Relaxed structures from a DFT study of W on Ir's site at the antiphase boundary on (110) in IrAl (Pm-3m)

They can include metastable forms and reference structures, such as a clean host or a free molecule. Learned potentials proposed many of the starting structures, and made any amorphous part.

A guest at one site (Al66Ir65W), relaxed in r2SCAN:
132
Lattice="0 8.4674 0 -8.9811 0 0 -1.4968 0.7234 23.4705" pbc="T T T"
Ir -8.977 1.733 0.926
Ir -5.984 1.734 0.925
Ir -2.99 1.734 0.927
Al -7.481 3.851 0.933
Al -4.488 3.851 0.932
Al -1.493 3.851 0.932
Ir -8.977 5.969 0.927
Ir -5.984 5.968 0.927
Ir -2.99 5.968 0.926
Al -7.481 8.084 0.935
Al -4.487 8.084 0.935
Al -1.494 8.084 0.935
Ir -8.978 3.851 3.032
Ir -5.984 3.85 3.032
Ir -2.99 3.851 3.03
Ir -8.977 8.083 3.037
Ir -5.985 8.085 3.036
Ir -2.99 8.082 3.035
Al -7.481 1.733 3.053
Al -4.487 1.731 3.052
Al -1.493 1.731 3.052
Al -7.481 5.966 3.055
Al -4.488 5.967 3.053
Al -1.493 5.967 3.053
Ir -8.979 1.731 5.137
Ir -5.983 1.731 5.138
Ir -2.99 1.724 5.136
Ir -8.977 5.962 5.146
Ir -5.984 5.963 5.144
Ir -2.99 5.964 5.141
Al -7.48 3.845 5.171
Al -4.479 3.844 5.165
Al -1.501 3.843 5.166
Al -7.481 8.081 5.182
Al -4.491 8.079 5.178
Al -1.489 8.079 5.179
Ir -8.989 3.814 7.233
Ir -5.972 3.818 7.232
Ir -2.99 3.826 7.237
Ir -2.99 8.068 7.243
Al -7.478 1.713 7.302
Al -4.482 1.718 7.307
Al -1.498 1.716 7.309
Al -7.481 5.963 7.31
Al -4.48 5.953 7.304
Al -1.499 5.953 7.306
Ir -8.981 8.085 7.256
Ir -5.98 8.084 7.253
Al -7.476 3.88 9.33
Ir -9.002 5.871 9.339
Ir -5.961 5.87 9.338
Ir -6.023 1.643 9.434
Ir -2.99 1.604 9.354
Ir -8.926 1.655 9.44
Ir -2.992 5.818 9.357
Al -4.468 7.988 9.446
Al -1.512 7.989 9.445
Al -4.49 3.766 9.453
Al -1.492 3.768 9.453
Al -7.48 7.981 9.466
W -7.488 2.408 11.536
Al -8.943 4.684 11.631
Al -6.018 4.682 11.63
Al -2.991 0.457 11.662
Ir -4.56 2.597 11.737
Ir -1.421 2.598 11.736
Al -2.992 4.637 11.656
Al -9.071 8.81 11.722
Al -5.892 8.816 11.715
Ir -7.478 6.83 11.758
Ir -4.466 6.807 11.751
Ir -1.515 6.807 11.75
Al -8.987 2.478 13.82
Al -5.976 2.478 13.818
Al -2.991 2.477 13.756
Ir -7.481 4.561 13.833
Al -8.975 6.705 13.793
Al -5.986 6.705 13.795
Al -2.991 6.698 13.802
Ir -4.484 4.59 13.852
Ir -1.496 4.59 13.852
Ir -4.471 8.827 13.882
Ir -1.51 8.826 13.883
Ir -7.48 8.869 13.862
Al -8.974 4.581 15.918
Al -5.988 4.582 15.918
Al -2.99 4.58 15.92
Al -8.977 8.814 15.931
Al -5.984 8.814 15.931
Al -2.991 8.814 15.947
Ir -7.48 2.463 15.974
Ir -4.484 2.466 15.965
Ir -1.497 2.465 15.965
Ir -7.481 6.698 15.952
Ir -4.489 6.693 15.963
Ir -1.491 6.693 15.963
Al -8.976 6.692 18.048
Al -5.985 6.692 18.048
Al -2.99 6.69 18.049
Al -8.98 2.46 18.051
Al -5.981 2.46 18.051
Al -2.99 2.461 18.052
Ir -7.48 4.576 18.066
Ir -4.487 4.576 18.069
Ir -1.493 4.575 18.068
Ir -7.481 8.809 18.072
Ir -4.487 8.808 18.073
Ir -1.493 8.808 18.072
Ir -7.481 2.458 20.177
Ir -4.487 2.457 20.178
Ir -1.493 2.457 20.178
Al -8.978 4.574 20.167
Al -5.983 4.574 20.167
Al -2.99 4.575 20.167
Ir -7.481 6.69 20.176
Ir -4.487 6.691 20.177
Ir -1.493 6.69 20.177
Al -8.977 8.808 20.171
Al -5.984 8.808 20.171
Al -2.99 8.807 20.171
Al -8.977 2.457 22.287
Al -5.984 2.457 22.287
Al -2.99 2.457 22.287
Ir -7.481 4.575 22.286
Ir -4.487 4.574 22.287
Ir -1.493 4.574 22.286
Al -8.978 6.691 22.287
Al -5.984 6.691 22.287
Al -2.99 6.691 22.287
Ir -7.481 8.807 22.288
Ir -4.487 8.808 22.288
Ir -1.493 8.808 22.288

A guest at one site (Al66Ir65W, net moment 2.1 μB), relaxed in r2SCAN:
132
Lattice="0 8.4674 0 -8.9811 0 0 -1.4968 0.7234 23.4705" pbc="T T T"
Ir -8.978 1.73 0.927
Ir -5.984 1.73 0.928
Ir -2.99 1.73 0.927
Al -7.481 3.846 0.936
Al -4.487 3.846 0.937
Al -1.493 3.846 0.936
Ir -8.978 5.964 0.928
Ir -5.984 5.964 0.928
Ir -2.99 5.964 0.928
Al -7.481 8.08 0.936
Al -4.487 8.08 0.936
Al -1.493 8.08 0.936
Ir -8.978 3.846 3.032
Ir -5.984 3.846 3.033
Ir -2.991 3.846 3.033
Ir -8.978 8.08 3.033
Ir -5.984 8.08 3.033
Ir -2.991 8.08 3.033
Al -7.482 1.728 3.055
Al -4.487 1.728 3.055
Al -1.494 1.728 3.055
Al -7.481 5.962 3.056
Al -4.488 5.962 3.056
Al -1.494 5.962 3.056
Ir -8.979 1.724 5.137
Ir -5.984 1.724 5.136
Ir -2.991 1.723 5.138
Ir -8.978 5.956 5.139
Ir -5.985 5.957 5.139
Ir -2.991 5.957 5.138
Al -7.482 3.84 5.177
Al -4.488 3.84 5.177
Al -1.493 3.84 5.177
Al -7.482 8.072 5.176
Al -4.488 8.072 5.175
Al -1.494 8.072 5.175
Ir -8.978 3.825 7.239
Ir -5.985 3.825 7.239
Ir -2.991 3.826 7.237
Ir -8.979 8.058 7.235
Ir -5.985 8.058 7.235
Ir -2.991 8.057 7.236
Al -7.482 1.712 7.304
Al -4.483 1.712 7.308
Al -1.498 1.712 7.308
Al -7.482 5.946 7.316
Al -4.489 5.945 7.309
Al -1.493 5.946 7.309
Ir -8.98 1.605 9.343
Ir -5.983 1.604 9.343
Ir -2.992 1.595 9.361
Al -7.482 3.761 9.445
Al -4.488 3.755 9.438
Al -1.495 3.755 9.439
Ir -8.986 5.839 9.364
Ir -5.98 5.839 9.364
Ir -2.992 5.831 9.354
Al -7.483 7.984 9.442
Al -4.484 7.986 9.435
Al -1.499 7.987 9.435
Al -9.019 0.49 11.601
Al -5.94 0.489 11.602
Al -8.97 4.688 11.647
Al -5.991 4.688 11.647
Al -2.989 4.708 11.649
Al -2.989 0.456 11.662
Ir -7.48 2.61 11.744
Ir -4.466 2.628 11.723
Ir -1.513 2.629 11.725
Ir -4.494 6.846 11.731
Ir -1.484 6.847 11.73
Ir -7.481 6.873 11.775
Al -8.998 2.503 13.778
Al -5.961 2.503 13.778
Al -2.99 2.465 13.789
Al -9.021 6.674 13.817
Al -5.939 6.674 13.816
Al -2.989 6.73 13.787
W -7.479 8.802 13.779
Ir -7.48 4.605 13.86
Ir -4.477 4.599 13.862
Ir -1.501 4.6 13.862
Ir -4.491 8.837 13.86
Ir -1.488 8.837 13.86
Al -8.969 4.578 15.934
Al -5.991 4.578 15.934
Al -2.989 4.576 15.933
Al -8.988 8.807 15.941
Al -5.972 8.807 15.941
Al -2.989 8.814 15.918
Ir -7.479 2.45 15.955
Ir -4.482 2.466 15.967
Ir -1.496 2.466 15.967
Ir -7.479 6.695 15.975
Ir -4.474 6.688 15.977
Ir -1.504 6.688 15.978
Al -8.972 2.456 18.046
Al -5.988 2.456 18.046
Al -2.989 2.455 18.051
Ir -7.48 4.569 18.084
Ir -4.486 4.569 18.078
Ir -1.492 4.568 18.078
Al -8.974 6.685 18.051
Al -5.985 6.685 18.051
Al -2.989 6.687 18.06
Ir -7.48 8.803 18.083
Ir -4.486 8.805 18.074
Ir -1.493 8.805 18.074
Ir -7.48 2.451 20.185
Ir -4.487 2.451 20.181
Ir -1.492 2.451 20.181
Al -8.976 4.569 20.173
Al -5.984 4.569 20.173
Al -2.99 4.569 20.172
Ir -7.48 6.687 20.187
Ir -4.487 6.686 20.183
Ir -1.492 6.686 20.183
Al -8.977 8.803 20.172
Al -5.983 8.803 20.172
Al -2.989 8.804 20.172
Al -8.978 2.452 22.289
Al -5.984 2.452 22.289
Al -2.99 2.453 22.288
Ir -7.48 4.569 22.293
Ir -4.487 4.57 22.29
Ir -1.493 4.57 22.29
Al -8.977 6.687 22.29
Al -5.984 6.687 22.291
Al -2.99 6.686 22.289
Ir -7.48 8.804 22.292
Ir -4.486 8.803 22.29
Ir -1.494 8.803 22.29

A guest at one site (Al66Ir65W), relaxed in r2SCAN:
132
Lattice="0 8.4674 0 -8.9811 0 0 -1.4968 0.7234 23.4705" pbc="T T T"
Ir -8.979 1.734 0.93
Ir -5.984 1.734 0.935
Ir -2.989 1.734 0.93
Al -7.481 3.849 0.938
Al -4.487 3.849 0.938
Al -1.493 3.849 0.935
Ir -8.978 5.967 0.931
Ir -5.984 5.968 0.937
Ir -2.99 5.967 0.932
Al -7.481 8.085 0.938
Al -4.487 8.085 0.938
Al -1.493 8.084 0.935
Ir -8.978 3.848 3.036
Ir -5.984 3.848 3.038
Ir -2.99 3.848 3.036
Ir -8.978 8.082 3.035
Ir -5.984 8.082 3.037
Ir -2.99 8.082 3.036
Al -7.481 1.73 3.057
Al -4.487 1.73 3.057
Al -1.494 1.73 3.057
Al -7.481 5.963 3.058
Al -4.487 5.963 3.058
Al -1.493 5.963 3.057
Ir -8.978 1.722 5.14
Ir -5.984 1.723 5.141
Ir -2.991 1.723 5.141
Ir -8.978 5.957 5.14
Ir -5.984 5.957 5.14
Ir -2.99 5.956 5.141
Al -7.481 3.838 5.179
Al -4.487 3.838 5.179
Al -1.493 3.837 5.179
Al -7.481 8.072 5.178
Al -4.486 8.072 5.179
Al -1.494 8.072 5.178
Ir -8.978 3.82 7.239
Ir -5.983 3.821 7.239
Ir -2.99 3.819 7.242
Ir -8.979 8.055 7.239
Ir -5.983 8.055 7.239
Ir -2.99 8.054 7.241
Al -7.481 1.708 7.31
Al -4.486 1.708 7.316
Al -1.495 1.708 7.315
Al -7.481 5.941 7.313
Al -4.485 5.941 7.31
Al -1.495 5.941 7.311
Ir -8.978 1.588 9.356
Ir -5.986 1.587 9.356
Ir -2.99 1.587 9.367
Al -7.482 3.744 9.443
Ir -8.983 5.816 9.356
Ir -5.978 5.814 9.356
Ir -2.991 5.815 9.358
Al -7.482 7.977 9.432
Al -4.489 7.977 9.444
Al -1.493 7.976 9.445
Al -4.488 3.738 9.452
Al -1.493 3.74 9.451
Al -8.97 0.446 11.65
Al -5.99 0.445 11.651
Al -2.99 0.446 11.656
Ir -7.479 2.603 11.713
Ir -4.484 2.601 11.743
Ir -1.494 2.601 11.742
Al -8.977 4.682 11.654
Al -5.984 4.681 11.655
Al -2.989 4.683 11.653
Ir -7.481 6.823 11.687
Ir -4.49 6.835 11.722
Ir -1.49 6.836 11.723
Al -8.972 2.483 13.788
Al -5.988 2.483 13.787
Al -2.99 2.484 13.808
Ir -7.481 4.635 13.813
Ir -4.481 4.616 13.845
Ir -1.499 4.616 13.845
Al -8.967 6.719 13.773
Al -5.994 6.719 13.773
Al -2.99 6.718 13.785
Ir -7.481 8.809 13.813
Ir -4.481 8.828 13.845
Ir -1.499 8.829 13.845
W -7.48 2.467 15.934
Al -8.968 4.583 15.924
Al -5.992 4.584 15.924
Al -2.99 4.577 15.926
Al -8.971 8.824 15.924
Al -5.99 8.824 15.923
Al -2.99 8.83 15.926
Ir -4.468 2.468 15.958
Ir -1.512 2.469 15.957
Ir -7.481 6.703 15.953
Ir -4.492 6.702 15.957
Ir -1.489 6.702 15.957
Al -8.967 2.462 18.039
Al -5.995 2.462 18.038
Al -2.989 2.461 18.034
Al -2.99 6.695 18.045
Ir -7.48 4.609 18.108
Ir -4.481 4.585 18.078
Ir -1.498 4.586 18.078
Al -8.968 6.695 18.056
Al -5.992 6.695 18.056
Ir -7.48 8.781 18.104
Ir -4.481 8.801 18.079
Ir -1.499 8.801 18.08
Ir -7.48 2.457 20.2
Ir -4.49 2.457 20.177
Ir -1.49 2.458 20.176
Al -8.973 4.579 20.169
Al -5.988 4.579 20.169
Al -2.99 4.574 20.166
Ir -7.481 6.693 20.219
Ir -4.484 6.691 20.191
Ir -1.496 6.691 20.191
Al -8.973 8.806 20.169
Al -5.988 8.806 20.169
Al -2.99 8.809 20.167
Al -8.978 2.457 22.289
Al -5.983 2.457 22.289
Al -2.99 2.458 22.281
Ir -7.481 4.572 22.305
Ir -4.486 4.573 22.294
Ir -1.493 4.573 22.294
Al -8.978 6.691 22.293
Al -5.983 6.691 22.293
Al -2.99 6.691 22.288
Ir -7.481 8.812 22.306
Ir -4.487 8.81 22.294
Ir -1.494 8.81 22.294

A guest at one site (Al66Ir65W), relaxed in r2SCAN:
132
Lattice="0 8.4674 0 -8.9811 0 0 -1.4968 0.7234 23.4705" pbc="T T T"
Ir -8.974 1.734 0.926
Ir -2.993 1.734 0.926
Al -1.493 3.849 0.932
Al -7.476 3.854 0.935
Al -4.492 3.854 0.935
Ir -8.981 5.968 0.943
Ir -2.987 5.968 0.943
Al -7.475 8.08 0.936
Al -4.492 8.08 0.936
Al -1.493 8.085 0.932
Ir -5.984 1.734 0.951
Ir -5.984 5.967 0.975
Al -1.494 1.73 3.049
Ir -8.978 3.846 3.042
Ir -2.99 3.846 3.042
Ir -8.979 8.083 3.042
Ir -2.99 8.083 3.042
Al -7.481 1.729 3.057
Al -4.488 1.729 3.057
Ir -5.984 3.844 3.055
Al -7.481 5.963 3.062
Al -4.488 5.964 3.062
Al -1.494 5.963 3.057
Ir -5.984 8.085 3.055
Ir -8.98 1.723 5.146
Ir -2.99 1.722 5.146
Ir -8.979 5.956 5.147
Ir -2.991 5.956 5.148
Ir -5.985 1.723 5.152
Al -7.481 3.836 5.182
Al -4.488 3.837 5.182
Al -1.494 3.837 5.179
Ir -5.985 5.956 5.154
Al -7.481 8.073 5.181
Al -4.488 8.073 5.181
Al -1.494 8.072 5.179
Ir -8.979 3.821 7.246
Ir -5.985 3.821 7.249
Ir -2.991 3.821 7.246
Ir -8.979 8.054 7.246
Ir -5.985 8.054 7.248
Ir -2.991 8.054 7.246
Al -7.481 1.708 7.315
Al -4.487 1.708 7.314
Al -1.494 1.708 7.314
Al -7.481 5.941 7.316
Al -4.487 5.941 7.317
Al -1.494 5.941 7.315
Ir -8.98 1.586 9.364
Ir -5.982 1.585 9.365
Ir -2.991 1.585 9.365
Al -7.482 3.742 9.446
Al -4.488 3.742 9.448
Al -1.495 3.742 9.448
Ir -8.978 5.82 9.365
Ir -5.984 5.82 9.366
Ir -2.99 5.82 9.367
Al -7.482 7.977 9.446
Al -4.488 7.975 9.448
Al -1.495 7.976 9.448
Al -8.977 0.449 11.653
Al -5.982 0.448 11.654
Al -2.989 0.448 11.656
Ir -7.48 2.599 11.726
Ir -4.485 2.601 11.733
Ir -1.494 2.602 11.732
Al -8.976 4.68 11.653
Al -5.983 4.679 11.654
Al -2.989 4.681 11.656
Ir -7.481 6.836 11.724
Ir -4.485 6.836 11.732
Ir -1.493 6.837 11.732
Al -8.977 2.482 13.785
Al -5.983 2.482 13.786
Al -2.989 2.482 13.794
Ir -7.479 4.599 13.835
Al -8.976 6.716 13.783
Al -5.984 6.716 13.782
Al -2.989 6.716 13.788
Ir -7.48 8.841 13.837
Ir -4.485 4.602 13.85
Ir -1.493 4.602 13.85
Ir -4.485 8.839 13.851
Ir -1.493 8.84 13.85
Ir -7.48 2.469 15.933
Al -8.972 4.591 15.92
Al -5.988 4.591 15.92
Al -2.989 4.585 15.925
Ir -7.48 6.702 15.909
Ir -4.483 6.702 15.942
Ir -1.496 6.702 15.942
Al -8.971 8.817 15.922
Al -5.989 8.817 15.922
Al -2.989 8.822 15.925
Ir -4.49 2.468 15.96
Ir -1.488 2.468 15.96
Ir -7.481 4.611 18.016
Al -8.967 6.696 18.033
Al -5.994 6.695 18.033
Al -2.99 6.695 18.047
Ir -7.481 8.776 18.018
Al -8.962 2.461 18.062
Al -5.998 2.461 18.061
Al -2.99 2.462 18.063
Ir -4.482 4.588 18.053
Ir -1.498 4.588 18.053
Ir -4.481 8.8 18.053
Ir -1.499 8.8 18.053
W -7.481 2.458 20.175
Ir -4.46 2.457 20.174
Ir -1.52 2.458 20.174
Al -8.963 4.561 20.166
Al -5.998 4.561 20.166
Al -2.99 4.566 20.167
Ir -7.48 6.691 20.174
Ir -4.494 6.691 20.175
Ir -1.486 6.691 20.175
Al -8.963 8.823 20.166
Al -5.998 8.823 20.165
Al -2.99 8.818 20.167
Al -8.965 2.458 22.272
Al -5.997 2.458 22.271
Al -2.99 2.458 22.269
Ir -7.48 4.612 22.334
Ir -4.481 4.585 22.299
Ir -1.499 4.586 22.299
Al -8.968 6.692 22.296
Al -5.993 6.692 22.296
Al -2.99 6.691 22.283
Ir -7.48 8.773 22.335
Ir -4.481 8.798 22.299
Ir -1.498 8.798 22.299

A guest at one site (Al66Ir65W), relaxed in r2SCAN:
132
Lattice="0 8.4674 0 -8.9811 0 0 -1.4968 0.7234 23.4705" pbc="T T T"
Ir -8.983 1.745 0.94
Ir -2.984 1.745 0.94
Al -7.471 3.85 0.946
Al -4.497 3.85 0.946
Al -1.493 3.85 0.933
Ir -8.983 5.957 0.94
Ir -2.985 5.957 0.94
Al -7.466 8.084 0.92
Al -4.502 8.084 0.919
Al -1.493 8.084 0.918
Ir -5.983 1.771 0.975
Ir -5.983 5.932 0.977
Ir -8.975 8.082 3.033
Ir -2.994 8.082 3.034
Al -7.476 1.734 3.057
Al -4.493 1.734 3.057
Al -1.494 1.729 3.053
Ir -8.981 3.848 3.051
Ir -5.984 3.848 3.085
Ir -2.987 3.849 3.051
Al -7.476 5.96 3.058
Al -4.493 5.96 3.058
Al -1.494 5.965 3.053
Ir -5.984 8.082 3.06
Ir -8.979 1.721 5.15
Ir -8.979 5.959 5.15
Ir -5.985 1.719 5.164
Ir -2.991 1.721 5.15
Al -7.481 3.839 5.185
Al -4.488 3.839 5.185
Al -1.494 3.839 5.18
Ir -5.985 5.961 5.164
Ir -2.991 5.959 5.15
Al -7.481 8.072 5.18
Al -4.488 8.072 5.18
Al -1.494 8.072 5.172
Ir -8.979 3.821 7.25
Ir -2.991 3.821 7.25
Ir -8.981 8.055 7.248
Ir -2.99 8.055 7.248
Al -7.481 1.708 7.317
Al -4.488 1.707 7.317
Al -1.494 1.708 7.314
Ir -5.985 3.821 7.256
Al -7.481 5.944 7.316
Al -4.488 5.944 7.316
Al -1.494 5.943 7.313
Ir -5.985 8.056 7.255
Ir -8.979 1.588 9.368
Ir -5.984 1.589 9.371
Ir -2.99 1.587 9.368
Al -7.482 3.744 9.448
Al -4.488 3.743 9.449
Al -1.495 3.743 9.448
Ir -8.979 5.822 9.367
Ir -5.984 5.821 9.369
Ir -2.991 5.82 9.367
Al -7.482 7.977 9.446
Al -4.489 7.977 9.448
Al -1.495 7.977 9.447
Al -8.976 0.448 11.654
Al -5.983 0.447 11.655
Al -2.989 0.447 11.654
Ir -7.48 2.603 11.733
Ir -4.485 2.603 11.735
Ir -1.493 2.604 11.734
Al -8.976 4.681 11.653
Al -5.982 4.681 11.654
Al -2.988 4.681 11.654
Ir -7.481 6.836 11.73
Ir -4.486 6.836 11.734
Ir -1.493 6.837 11.734
Al -8.976 2.481 13.786
Al -5.983 2.481 13.786
Al -2.989 2.481 13.788
Ir -7.48 4.603 13.846
Al -8.977 6.717 13.785
Al -5.983 6.717 13.785
Al -2.989 6.716 13.788
Ir -7.479 8.835 13.847
Ir -4.485 4.603 13.852
Ir -1.493 4.603 13.852
Ir -4.484 8.836 13.853
Ir -1.493 8.837 13.853
Ir -7.479 2.463 15.937
Al -8.976 4.586 15.917
Al -5.984 4.586 15.917
Al -2.989 4.586 15.922
Ir -7.479 6.705 15.938
Al -8.976 8.82 15.921
Al -5.983 8.82 15.921
Al -2.989 8.819 15.929
Ir -4.485 2.465 15.952
Ir -1.493 2.465 15.952
Ir -4.485 6.703 15.952
Ir -1.492 6.703 15.952
Al -8.972 2.464 18.044
Al -5.989 2.464 18.044
Al -2.99 2.459 18.048
Ir -7.48 4.576 18.017
Al -8.972 6.69 18.045
Al -5.989 6.69 18.045
Al -2.99 6.696 18.048
Ir -7.48 8.809 18.042
Ir -4.483 4.576 18.05
Ir -1.496 4.576 18.05
Ir -4.49 8.809 18.068
Ir -1.489 8.81 18.068
Ir -7.481 2.493 20.125
Ir -7.481 6.653 20.127
Ir -4.482 2.467 20.162
Ir -1.498 2.467 20.162
Al -8.967 4.574 20.155
Al -5.994 4.574 20.155
Al -2.99 4.574 20.169
Ir -4.481 6.679 20.162
Ir -1.499 6.679 20.162
Al -8.962 8.808 20.183
Al -5.998 8.808 20.182
Al -2.99 8.808 20.184
Al -8.962 2.443 22.287
Al -5.999 2.443 22.286
Al -2.99 2.448 22.286
Ir -7.481 4.574 22.286
Ir -4.494 4.574 22.286
Ir -1.486 4.574 22.286
Al -8.962 6.705 22.286
Al -5.999 6.705 22.286
Al -2.99 6.7 22.286
W -7.481 8.808 22.286
Ir -4.46 8.807 22.286
Ir -1.52 8.808 22.286
